Relaxed structures: amorphous SiO2/HfO2 with an oxide layer of 75% Zr and 25% Li

Each slab has the added oxide between SiO2 below and HfO2 above. Learned potentials melted, quenched and relaxed it. DFT then relaxed only its middle, for up to 12 steps.

A slab (Hf24Li2O109Si24Zr6), relaxed in r2SCAN:
165
Lattice="10.5 0 0 0 10.5 0 0 0 29" pbc="T T F"
O 1.498 8.148 5.284
O 4.139 8.991 5.413
O 9.318 9.075 5.386
O 3.448 6.298 5.704
O 6.758 9.815 5.653
Si 2.994 7.885 5.887
Si 0.307 8.926 6.075
O 0.81 10.486 6.178
Si 5.265 9.789 6.34
Si 8.231 9.89 6.312
O 5.073 0.924 6.514
O 8.931 0.849 6.703
O 4.364 3.748 6.744
O 0.397 2.699 6.956
Si 3.603 5.219 6.965
Si 0.012 1.104 7.066
Si 4.455 2.186 7.351
O 2.082 4.79 7.395
O 2.952 1.601 7.55
O 2.825 8.132 7.494
O 10.45 8.149 7.493
O 5.263 8.869 7.717
O 8.076 9.159 7.745
Si 1.056 3.74 8.065
O 4.382 6.175 8.072
O 8.307 6.559 8.164
Si 9.045 8.014 8.323
Si 4.171 7.804 8.353
O 0.596 0.721 8.565
O 5.297 2.321 8.75
Si 2.056 1.378 8.883
O 6.665 4.502 8.865
O 10.365 4.466 8.871
O 1.805 2.937 9.281
Si 7.564 5.76 9.412
Li 7.806 10.087 9.516
Si 5.843 3.448 9.791
O 9.059 8.603 9.823
O 3.861 7.984 9.913
O 2.813 0.549 10.032
O 4.592 4.299 10.332
O 6.743 6.899 10.254
Si 9.804 4.109 10.381
O 9.187 2.628 10.505
O 8.603 5.195 10.496
O 2.593 5.593 10.668
O 7.233 0.275 11.094
O 6.573 2.881 11.075
Si 3.432 6.998 11.138
O 0.113 7.089 11.088
Si 3.31 4.182 11.271
Si 9.795 8.446 11.283
O 0.172 9.804 11.431
O 3.2 2.591 11.511
Si 3.241 0.975 11.56
O 0.337 4.336 11.617
Si 6.265 7.068 11.815
O 4.668 0.332 11.943
O 4.768 6.475 11.853
Zr 8.069 1.95 12.059
O 6.088 8.625 12.205
Si 6.177 10.239 12.228
O 2.477 7.588 12.258
Zr 1.081 6.102 12.467
O 8.761 8.4 12.498
O 2.099 0.566 12.621
Si 0.511 0.215 12.729
O 10.079 1.55 12.797
O 2.944 4.619 12.833
O 7.084 6.072 12.806
Li 0.443 3.23 13.184
O 6.887 0.447 13.52
O 7.707 3.486 13.504
Si 6.826 4.827 13.829
O 0.193 6.95 13.975
O 5.228 4.722 14.097
O 0.241 9.925 14.12
Si 3.644 4.386 14.337
Zr 9.135 8.252 14.519
O 3.607 2.824 14.733
O 10.473 4.45 14.684
O 2.706 5.321 15.221
O 7.232 8.148 15.197
O 7.45 5.207 15.289
O 8.668 1.551 15.415
O 4.829 10.403 15.405
Zr 8.993 3.489 15.595
Zr 6.925 0.259 15.736
Zr 0.895 6.147 15.865
O 4.693 7.435 15.896
O 9.023 9.71 15.903
O 2.29 0.401 15.992
Hf 0.208 0.496 15.968
Hf 3.441 8.965 16.016
O 1.78 7.878 16.057
Hf 3.984 1.683 16.258
O 9.591 7.194 16.303
Hf 6.394 6.677 16.353
O 5.954 1.806 16.528
O 0.388 2.448 16.472
O 8.528 3.793 17.491
O 3.362 3.374 17.643
O 0.715 5.124 17.722
O 5.566 5.342 17.749
Hf 8.98 8.549 17.74
O 7.257 9.907 17.665
O 0.054 10.048 17.747
O 3.801 9.314 17.858
O 7.437 7.144 18.076
Hf 1.389 3.079 18.17
O 1.976 1.35 18.872
Si 8.673 3.101 18.942
Hf 3.939 4.992 19.016
O 10.067 7.461 19.035
O 10.095 2.304 19.149
O 2.626 6.709 19.117
O 7.486 2.046 19.215
Hf 7.111 0.157 19.52
Hf 0.538 0.26 19.54
Hf 6.77 5.781 19.477
Hf 0.768 6.07 19.513
Hf 3.771 8.448 19.565
O 5.128 6.867 19.741
O 1.97 4.256 19.874
O 8.649 4.43 19.928
O 8.893 9.8 19.865
O 5.465 4.257 20.03
O 5.451 9.594 20.039
O 1.919 9.34 20.053
O 3.677 0.344 21.652
O 7.197 0.346 21.657
O 0.192 0.351 21.658
O 0.194 5.601 21.652
O 3.694 5.596 21.656
O 7.175 5.599 21.657
O 3.686 3.067 21.839
O 7.182 3.073 21.845
O 0.192 8.323 21.845
O 3.69 8.32 21.847
O 0.188 3.077 21.855
O 7.194 8.323 21.855
Hf 1.94 4.191 22.136
Hf 5.432 4.193 22.14
Hf 8.935 4.188 22.138
Hf 1.941 9.441 22.138
Hf 5.44 9.434 22.136
Hf 8.944 9.442 22.144
Hf 0.189 1.605 23.241
Hf 3.684 1.604 23.233
Hf 7.185 1.607 23.236
Hf 0.192 6.857 23.235
Hf 3.689 6.853 23.24
Hf 7.189 6.852 23.241
O 1.936 0.313 23.613
O 5.435 0.313 23.6
O 8.942 0.314 23.615
O 1.942 5.563 23.607
O 5.435 5.561 23.618
O 8.937 5.563 23.604
O 1.942 2.755 23.664
O 5.432 2.753 23.664
O 8.931 2.754 23.663
O 1.939 8.005 23.666
O 5.439 8.003 23.667
O 8.944 8.003 23.667

A slab (Hf24Li2O109Si24Zr6), relaxed in r2SCAN:
165
Lattice="10.5 0 0 0 10.5 0 0 0 29" pbc="T T F"
O 9.98 6.447 5.232
O 8.835 9.25 5.252
O 1.002 4.284 5.578
O 8.344 1.584 5.659
Si 9.176 7.733 5.87
O 4.013 0.08 6.033
O 3.7 4.014 5.995
O 8.813 4.104 5.973
O 5.351 8.254 6.026
O 2.123 1.965 6.098
Si 10.143 5.045 6.072
O 7.734 7.048 6.062
Si 8.335 0.041 6.181
O 6.27 3.27 6.244
Si 2.203 3.553 6.404
Si 7.845 2.907 6.495
O 1.362 9.98 6.457
O 6.756 10.362 6.521
O 5.545 5.747 6.614
Si 5.262 9.753 6.65
Si 2.582 0.539 6.686
Si 6.294 7.138 6.743
Si 5.084 4.227 6.812
O 10.095 8.07 7.167
O 9.394 0.018 7.436
Si 0.196 9.522 7.522
O 10.331 5.324 7.674
O 1.98 3.914 7.992
O 7.871 2.614 8.109
O 4.989 9.603 8.237
O 2.798 0.661 8.285
O 6.611 7.559 8.291
O 4.756 4.007 8.381
Si 0.583 4.335 8.721
O 10.26 2.956 8.894
O 0.914 9.46 8.971
Si 5.968 8.741 9.222
Si 8.635 2.786 9.466
Si 2.053 10.486 9.555
Si 5.79 4.124 9.769
O 7.473 3.935 9.947
O 7.135 9.638 9.922
O 0.835 5.057 10.108
O 4.983 8.09 10.31
O 8.53 1.445 10.379
O 5.588 5.603 10.392
O 1.635 1.189 10.634
O 5.104 3.084 10.8
O 2.728 9.616 10.796
O 3.077 6.216 10.884
Si 7.587 0.261 11.026
Si 4.612 6.696 11.04
Si 1.538 5.902 11.273
O 0.723 7.26 11.537
O 6.214 0.91 11.592
Si 2.017 0.189 11.893
Si 5.763 2.388 12.109
O 8.311 10.09 12.318
O 7.092 3.209 12.564
O 4.84 7.087 12.601
O 0.671 10.156 12.575
O 1.415 5.028 12.653
Li 3.747 8.742 12.842
O 9.338 4.481 13.028
O 3.114 0.274 13.057
Zr 0.643 8.271 13.231
O 4.762 2.248 13.34
Si 7.824 4.241 13.564
Si 0.2 5.01 13.732
O 7.036 5.635 13.721
O 2.348 8.104 14.121
O 10.458 6.516 14.315
Zr 5.983 7.192 14.257
Zr 8.349 10.097 14.327
Zr 4.459 0.616 14.507
O 6.551 0.629 14.592
O 4.728 9.058 14.555
O 10.004 8.989 14.825
O 0.566 4.016 14.939
O 7.383 8.465 14.864
O 7.868 3.527 15.02
O 3.035 4.024 15.918
Zr 3.315 8.208 15.93
O 8.672 0.806 16.002
O 4.953 1.991 16.003
Hf 7.073 2.084 15.98
O 5.007 6.852 15.99
Si 1.477 3.494 16.142
O 1.602 1.887 16.151
Zr 10.251 7.506 16.278
O 3.105 10.133 16.501
O 8.761 6.32 16.618
O 1.706 6.952 16.555
Si 4.24 3.278 16.694
Li 6.942 8.687 16.715
O 5.456 4.266 16.985
O 1.011 4.142 17.586
O 10.043 9.226 17.619
Hf 2.07 0.891 17.851
O 7.52 2.207 17.924
O 3.512 2.439 17.956
Hf 5.307 6.143 18
O 3.652 7.555 18.029
O 7.13 10.003 17.963
O 6.894 7.458 18.116
Hf 8.85 0.483 18.152
O 0.172 1.505 18.285
O 0.003 6.834 18.447
Hf 1.909 5.995 18.499
Hf 8.486 6.093 18.572
O 3.758 5.098 18.783
O 6.729 5.069 19.066
O 1.882 9.728 19.139
O 9.113 4.345 19.282
Hf 0.171 3.132 19.561
Hf 7.221 3.208 19.637
Hf 0.035 8.595 19.562
Hf 6.907 8.872 19.642
Hf 3.643 8.684 19.739
Hf 3.464 3.384 19.786
O 5.161 9.886 19.763
O 8.903 9.82 19.852
O 1.998 1.957 20.02
O 1.639 4.533 19.964
O 8.856 1.992 20.141
O 5.339 2.545 20.097
O 1.882 7.316 20.117
O 5.267 7.297 20.102
O 8.732 7.336 20.141
O 0.084 3.224 21.776
O 3.582 3.223 21.78
O 7.087 3.228 21.782
O 0.089 8.474 21.789
O 3.598 8.477 21.787
O 7.093 8.478 21.792
O 0.089 0.7 21.971
O 3.589 0.701 21.977
O 7.089 0.704 21.983
O 0.089 5.953 21.975
O 3.589 5.953 21.974
O 7.088 5.954 21.982
Hf 1.838 1.818 22.261
Hf 5.338 1.819 22.268
Hf 8.84 1.819 22.265
Hf 1.839 7.069 22.27
Hf 5.34 7.07 22.274
Hf 8.84 7.073 22.275
Hf 0.086 4.482 23.359
Hf 3.585 4.483 23.361
Hf 7.087 4.484 23.366
Hf 0.091 9.737 23.367
Hf 3.59 9.735 23.369
Hf 7.09 9.736 23.373
O 1.835 3.194 23.73
O 5.336 3.193 23.735
O 8.838 3.195 23.733
O 1.842 8.444 23.738
O 5.341 8.447 23.743
O 8.841 8.446 23.747
O 1.837 0.387 23.792
O 5.337 0.386 23.797
O 8.844 0.387 23.794
O 1.837 5.633 23.79
O 5.334 5.633 23.797
O 8.839 5.634 23.794

A slab (Hf24Li2O109Si24Zr6), relaxed in r2SCAN:
165
Lattice="10.5 0 0 0 10.5 0 0 0 29" pbc="T T F"
O 6.786 10.088 5.407
O 1.712 0.873 5.536
O 9.535 0.22 5.612
O 4.285 0.281 5.601
O 4.627 8.132 5.667
O 4.343 5.45 5.914
O 7.779 2.079 5.967
O 3.583 2.873 5.959
O 2.183 6.984 5.982
Si 5.308 9.598 6.018
Si 8.001 0.454 6.145
Si 3.167 1.306 6.168
Si 0.483 0.132 6.347
O 9.868 6.897 6.292
Si 3.774 6.914 6.378
O 8.024 4.979 6.558
O 0.832 9.074 6.621
Si 4.42 4.039 6.742
Si 0.841 7.464 6.77
Si 7.532 3.424 6.89
O 5.934 3.531 6.949
Si 8.569 6.41 7.181
O 7.524 7.674 7.423
O 5.565 9.463 7.615
O 7.997 10.326 7.674
O 0.487 0.898 7.794
O 3.092 1.121 7.773
O 3.866 6.94 8.023
O 8.294 2.97 8.242
Si 7.041 9.083 8.177
O 3.903 4.361 8.256
O 1.005 6.893 8.294
Si 1.804 0.98 8.739
O 9.058 6.115 8.691
Li 8.603 1.455 9.068
Si 3.947 5.738 9.129
O 1.951 10.025 9.369
O 1.801 2.145 9.822
O 10.479 4 9.778
O 7.14 8.878 9.752
O 2.501 5.563 9.885
Si 1.41 6.728 9.859
Si 9.542 5.291 9.965
O 4.921 6.063 10.372
Si 0.803 3.007 10.736
O 0.042 6.396 10.691
O 2.117 7.896 10.713
O 8.694 0.16 10.846
Si 2.104 9.483 10.853
O 8.457 5.09 11.148
Si 7.467 9.599 11.166
O 10.238 1.968 11.386
O 3.46 9.998 11.514
O 0.747 9.926 11.627
O 6.136 10.426 11.621
Si 9.997 0.438 11.82
O 1.564 3.705 11.954
Si 5.055 6.503 11.954
O 5.258 8.112 12.014
O 7.116 2.891 12.059
Si 7.43 4.445 12.234
Li 9.002 6.933 12.157
O 8.104 8.607 12.248
Si 4.843 9.669 12.299
O 6.348 5.628 12.384
O 4.026 6.245 13.169
O 9.665 0.236 13.397
O 1.644 1.458 13.409
Si 1.931 3.053 13.404
O 3.51 3.248 13.677
O 8.085 4.423 13.753
O 4.582 10.125 13.807
Zr 7.324 1.925 13.9
O 8.594 6.923 14.068
O 7.154 0.028 14.198
Zr 8.477 9.007 14.33
O 0.973 3.738 14.527
Hf 0.875 0.255 14.764
O 5.779 2.624 14.861
Si 8.041 5.655 14.867
Si 4.251 3.095 15.127
Hf 4.065 6.443 15.137
O 8.767 2.116 15.239
O 2.172 6.809 15.354
O 10.359 9.022 15.395
O 2.381 9.676 15.461
O 4.118 4.568 15.796
O 6.673 5.738 15.769
Hf 4.408 10.115 15.785
Zr 10.129 3.333 15.917
O 4.7 8.201 15.91
O 7.477 8.568 15.931
O 3.58 1.844 15.96
O 9.035 5.082 16.035
O 0.763 1.407 16.319
Zr 1.365 8.105 16.579
O 5.983 0.12 17.377
O 0.48 6.472 17.506
O 0.837 3.617 17.605
Hf 7.451 5.044 17.644
O 8.745 3.236 17.733
O 6.231 3.333 17.701
O 3.323 10.47 17.695
O 8.637 0.036 17.807
Hf 2.32 1.772 17.756
O 3.134 6.922 17.781
Hf 7.453 8.862 17.806
O 3.304 3.525 17.995
O 8.233 6.963 17.96
Hf 7.317 1.664 18.119
Zr 2.055 5.225 18.199
O 0.506 8.834 18.462
O 5.832 5.519 18.833
O 5.831 8.585 18.969
O 0.704 1.534 19.11
Zr 4.848 3.512 19.238
Hf 9.861 6.91 19.163
Hf 4.635 10.41 19.217
Hf 10.055 3.401 19.297
Hf 4.494 7.066 19.262
Hf 10.02 10.383 19.271
O 5.94 1.614 19.541
O 8.662 5.073 19.584
O 3.416 1.654 19.664
O 0.69 5.188 19.668
O 8.726 8.714 19.735
O 8.671 1.721 19.758
O 3.453 5.245 19.792
O 3.461 8.766 19.827
O 4.594 3.448 21.382
O 9.845 3.444 21.378
O 4.595 6.946 21.381
O 9.844 6.942 21.379
O 4.594 10.445 21.381
O 9.844 10.442 21.379
O 2.066 3.444 21.577
O 7.317 3.443 21.576
O 2.067 6.945 21.576
O 7.315 6.943 21.574
O 2.066 10.445 21.577
O 7.315 10.443 21.574
Hf 3.179 1.695 21.865
Hf 8.429 1.693 21.861
Hf 3.179 5.196 21.865
Hf 8.43 5.193 21.861
Hf 3.18 8.695 21.864
Hf 8.429 8.694 21.862
Hf 0.592 3.443 22.965
Hf 5.844 3.443 22.966
Hf 0.592 6.942 22.964
Hf 5.843 6.943 22.965
Hf 0.593 10.442 22.965
Hf 5.843 10.443 22.966
O 4.545 1.696 23.339
O 9.794 1.696 23.336
O 4.545 5.2 23.341
O 9.795 5.195 23.337
O 4.546 8.696 23.34
O 9.795 8.694 23.337
O 1.737 1.693 23.389
O 6.987 1.693 23.387
O 1.736 5.194 23.387
O 6.987 5.192 23.387
O 1.737 8.694 23.389
O 6.988 8.692 23.385

A slab (Hf24Li2O109Si24Zr6), relaxed in r2SCAN:
165
Lattice="10.5 0 0 0 10.5 0 0 0 29" pbc="T T F"
O 10.209 9.089 5.438
O 7.659 10.104 5.428
O 9.969 1.146 5.526
O 5.818 1.536 5.543
O 5.078 9.391 5.503
O 4.571 6.675 5.619
O 2.568 8.235 5.638
O 1.618 2.688 5.788
Si 6.171 0 6.004
O 4.926 4.071 5.99
O 2.42 5.132 6.03
Si 9.177 10.267 5.958
Si 4.148 8.184 6.093
O 7.561 3.459 6.178
Si 1.2 8.951 6.152
O 1.77 10.483 6.164
Si 0.911 1.338 6.295
Si 6.017 2.934 6.382
Si 4.015 5.354 6.407
Si 1.333 4.062 6.623
O 10.188 4.301 6.63
Si 8.727 3.839 7.267
O 0.701 8.116 7.456
O 6.209 0.022 7.634
O 9.097 10.41 7.598
O 4.386 8.223 7.715
O 0.667 1.459 7.894
O 5.759 2.565 7.953
O 4.184 5.686 8.016
O 1.819 3.884 8.145
O 8.077 5.046 8.128
O 8.884 2.545 8.24
Si 9.695 1.157 8.484
Si 5.887 1.155 8.744
Si 4.749 7.035 8.775
O 6.361 6.863 8.986
Si 0.97 7.788 8.991
O 1.538 6.276 9.115
Si 1.664 4.732 9.545
Si 7.345 5.66 9.493
O 4.56 0.814 9.561
O 2.022 8.802 9.641
O 10.048 7.958 9.658
O 7.144 1.159 9.797
Li 7.772 2.965 9.927
O 9.62 0.731 10.019
O 4.123 7.395 10.222
O 2.978 4.297 10.36
O 6.879 4.435 10.384
O 7.918 9.138 10.462
O 0.426 4.51 10.644
O 8.257 6.468 10.637
Si 8.198 0.211 10.667
Si 8.958 7.927 10.819
Si 2.986 8.373 10.884
Si 4.277 0.657 11.162
O 3.553 9.76 11.455
O 3.377 1.928 11.576
Si 3.179 3.507 11.752
O 5.631 0.624 11.988
Li 7.639 5.145 11.994
O 2.155 7.654 12.049
O 8.291 0.575 12.201
Si 0.421 4.339 12.296
O 9.605 8.114 12.265
O 4.436 4.256 12.42
O 9.658 3.354 12.662
O 1.854 3.662 12.672
O 0.289 5.625 13.296
Zr 6.845 0.809 13.539
Zr 0.71 7.805 13.456
O 6.696 5.129 13.625
Si 5.402 4.128 13.672
O 5.774 2.556 13.935
Si 9.614 2.588 14.154
O 0.419 1.644 14.284
O 8.249 1.84 14.506
O 0.99 9.378 14.615
O 6.174 9.972 14.895
O 4.768 4.522 15.132
O 9.848 3.763 15.247
O 1.937 6.846 15.197
O 4.966 7.399 15.178
O 9.963 7.37 15.209
O 3.559 1.566 15.313
Zr 1.753 2.196 15.631
Hf 0.209 5.486 15.598
Hf 6.579 5.759 15.604
Si 5.86 8.678 15.783
O 1.982 4.131 15.866
Hf 5.161 2.553 16.04
O 7.215 7.792 16.029
O 6.823 3.841 16.291
Hf 0.101 8.942 16.331
Zr 3.266 7.476 16.437
O 8.461 5.691 16.581
O 9.465 10.474 16.711
O 4.925 8.967 17.091
O 1.959 8.929 17.337
O 6.259 1.69 17.552
O 4.022 2.938 17.597
O 0.771 5.529 17.559
O 1.358 2.316 17.681
O 6.157 5.947 17.726
O 3.439 5.975 17.695
Hf 8.14 0.702 18.029
Hf 2.378 4.174 18.029
Hf 7.762 4.213 18.009
Zr 7.884 7.364 18.012
O 9.835 7.802 18.066
O 7.306 9.362 18.11
O 9.027 2.728 18.15
O 8.665 5.694 19.13
O 4.023 0.275 19.171
Hf 5.571 9.405 19.203
Hf 0.138 2.076 19.324
Hf 5.078 2.252 19.28
Zr 4.848 6.003 19.319
Hf 0.086 6.202 19.287
Hf 2.427 9.382 19.27
O 4 8.003 19.373
O 9.329 0.63 19.513
O 6.452 3.88 19.574
O 3.814 4.25 19.6
O 1.025 4.156 19.686
O 6.539 7.54 19.741
O 1.452 0.571 19.803
O 6.51 0.711 19.803
O 1.395 7.653 19.824
O 0.054 2.368 21.423
O 5.305 2.37 21.427
O 0.059 5.871 21.426
O 5.308 5.869 21.426
O 0.057 9.373 21.426
O 5.308 9.371 21.428
O 2.583 2.37 21.625
O 7.833 2.369 21.623
O 2.586 5.868 21.624
O 7.836 5.869 21.621
O 2.586 9.37 21.624
O 7.834 9.37 21.63
Hf 1.472 0.619 21.909
Hf 6.722 0.619 21.913
Hf 1.472 4.119 21.91
Hf 6.721 4.119 21.91
Hf 1.474 7.619 21.91
Hf 6.723 7.619 21.912
Hf 4.057 2.369 23.014
Hf 9.309 2.368 23.011
Hf 4.06 5.868 23.013
Hf 9.308 5.868 23.011
Hf 4.059 9.369 23.013
Hf 9.312 9.368 23.014
O 0.107 0.62 23.383
O 2.914 0.62 23.436
O 5.356 0.621 23.385
O 8.166 0.621 23.438
O 0.104 4.119 23.381
O 2.913 4.12 23.439
O 5.355 4.118 23.383
O 8.164 4.119 23.434
O 0.106 7.62 23.382
O 2.916 7.62 23.435
O 5.356 7.617 23.384
O 8.165 7.616 23.438

A slab (Hf24Li2O109Si24Zr6), relaxed in r2SCAN:
165
Lattice="10.5 0 0 0 10.5 0 0 0 29" pbc="T T F"
O 7.376 3.233 5.126
O 6.539 0.26 5.534
Si 7.037 1.801 5.911
O 9.09 5.178 6.026
O 6.461 5.6 6.08
Si 7.638 4.477 6.167
O 8.537 1.467 6.439
O 4.227 7.091 6.54
O 10.352 9.984 6.495
O 6.605 8.215 6.599
O 0.634 2.072 6.719
O 5.668 2.308 6.651
O 10.481 7.232 6.754
Si 6.073 9.755 6.75
Si 5.798 6.813 6.909
O 4.453 9.65 6.888
Si 9.944 0.983 7.025
O 2.06 8.692 7.021
O 3.15 3.108 7.116
O 0.946 4.693 7.128
Si 10.15 5.696 7.151
Si 0.469 8.68 7.271
Si 3.575 8.362 7.357
Si 1.544 3.213 7.457
O 7.687 3.846 7.665
Si 4.573 2.698 7.777
O 6.627 10.364 8.166
O 5.784 6.479 8.516
O 9.738 0.863 8.626
O 9.519 5.755 8.645
O 4.537 1.378 8.733
O 5.279 3.87 8.691
O 3.736 7.984 8.947
O 0.088 8.867 8.853
O 1.504 2.949 9.045
Si 6.876 3.673 9.049
Si 5.978 0.838 9.298
O 6.96 2.12 9.569
Si 0.081 10.37 9.595
Si 4.681 6.817 9.668
O 1.598 0.483 9.857
O 7.566 4.675 10.108
Si 9.034 5.418 10.161
Si 1.874 2.038 10.316
O 3.944 5.49 10.327
O 5.713 0.036 10.648
O 3.311 2.727 10.718
O 10.091 4.402 10.817
O 5.487 7.545 10.843
O 9.845 10.474 11.024
O 8.973 6.707 11.123
Si 3.479 4.267 11.332
O 0.89 2.347 11.582
O 2.013 4.691 11.888
Si 0.59 3.908 11.978
O 3.396 10.137 12.063
Si 4.958 10.481 12.07
O 0.665 7.465 12.48
Si 5.313 7.624 12.453
O 4.513 3.939 12.556
Si 9.552 7.266 12.551
Si 9.806 10.24 12.622
O 9.001 8.816 12.651
O 5.394 1.367 12.837
O 3.759 7.357 12.78
O 5.709 9.214 12.82
Zr 2.251 8.62 12.9
O 6.379 6.667 13.148
O 0.78 10.289 13.299
O 10.382 4.091 13.395
Li 7.432 9.477 13.444
Si 4.577 2.624 13.544
O 8.802 0.589 13.597
Li 7.711 2.176 13.613
O 8.961 6.548 13.855
O 3.149 2.089 14.02
O 5.607 3.055 14.757
O 2.558 9.065 14.785
Zr 7.237 6.939 14.91
Zr 1.889 0.821 14.992
Si 10.14 3.659 14.957
O 8.534 3.238 15.073
O 0.58 2.347 15.156
O 7.994 8.825 15.185
O 5.379 7.857 15.373
Hf 8.884 10.455 15.679
O 0.016 4.835 16.012
O 0.313 0.031 16.247
O 3.525 0.353 16.218
O 7.359 1.089 16.207
Zr 6.816 3.263 16.245
O 7.103 5.342 16.157
Hf 3.954 8.748 16.246
O 2.925 7.456 17.429
O 8.91 6.824 17.801
O 8.821 9.62 17.804
O 1.958 1.844 17.907
O 5.504 1.797 17.879
O 5.521 4.345 17.863
Hf 10.476 5.46 17.902
O 5.274 9.632 17.858
O 8.736 4.223 17.976
O 5.554 6.93 18.033
O 9.042 1.556 18.092
O 2.012 4.774 18.06
O 2.073 9.821 18.159
Hf 0.354 0.535 18.303
Zr 7.169 0.546 18.301
Hf 3.716 0.655 18.258
Zr 3.834 5.798 18.288
Hf 7.221 5.768 18.308
O 0.446 7.216 19.116
Hf 9.075 8.282 19.325
Hf 5.472 3.13 19.536
Hf 1.972 3.221 19.451
Hf 2.085 8.348 19.463
Hf 5.502 8.366 19.518
Hf 9.016 2.997 19.559
O 3.708 2.059 19.738
O 7.335 7.272 19.733
O 0.322 1.986 19.809
O 7.201 1.983 19.767
O 0.116 4.495 19.803
O 3.728 7.176 19.828
O 3.802 4.537 19.941
O 0.153 9.69 19.89
O 7.146 9.76 19.895
O 7.135 4.537 19.968
O 3.831 9.786 19.955
O 1.977 3.369 21.606
O 5.471 3.37 21.605
O 8.974 3.374 21.6
O 1.972 8.62 21.603
O 5.48 8.621 21.601
O 8.971 8.622 21.603
O 1.973 0.645 21.803
O 5.477 0.645 21.796
O 8.975 0.65 21.787
O 1.977 5.895 21.798
O 5.474 5.897 21.794
O 8.974 5.898 21.796
Hf 0.224 4.784 22.086
Hf 3.725 4.78 22.09
Hf 7.223 4.782 22.086
Hf 0.222 10.032 22.087
Hf 3.724 10.033 22.086
Hf 7.227 10.03 22.085
Hf 1.974 2.118 23.19
Hf 5.476 2.115 23.188
Hf 8.974 2.116 23.182
Hf 1.975 7.366 23.186
Hf 5.476 7.366 23.186
Hf 8.973 7.367 23.187
O 0.22 0.968 23.613
O 3.726 0.967 23.613
O 7.229 0.965 23.61
O 0.223 3.41 23.557
O 3.724 3.408 23.564
O 7.223 3.407 23.556
O 0.224 6.218 23.612
O 3.726 6.219 23.614
O 7.223 6.216 23.613
O 0.219 8.66 23.558
O 3.725 8.659 23.555
O 7.224 8.659 23.561
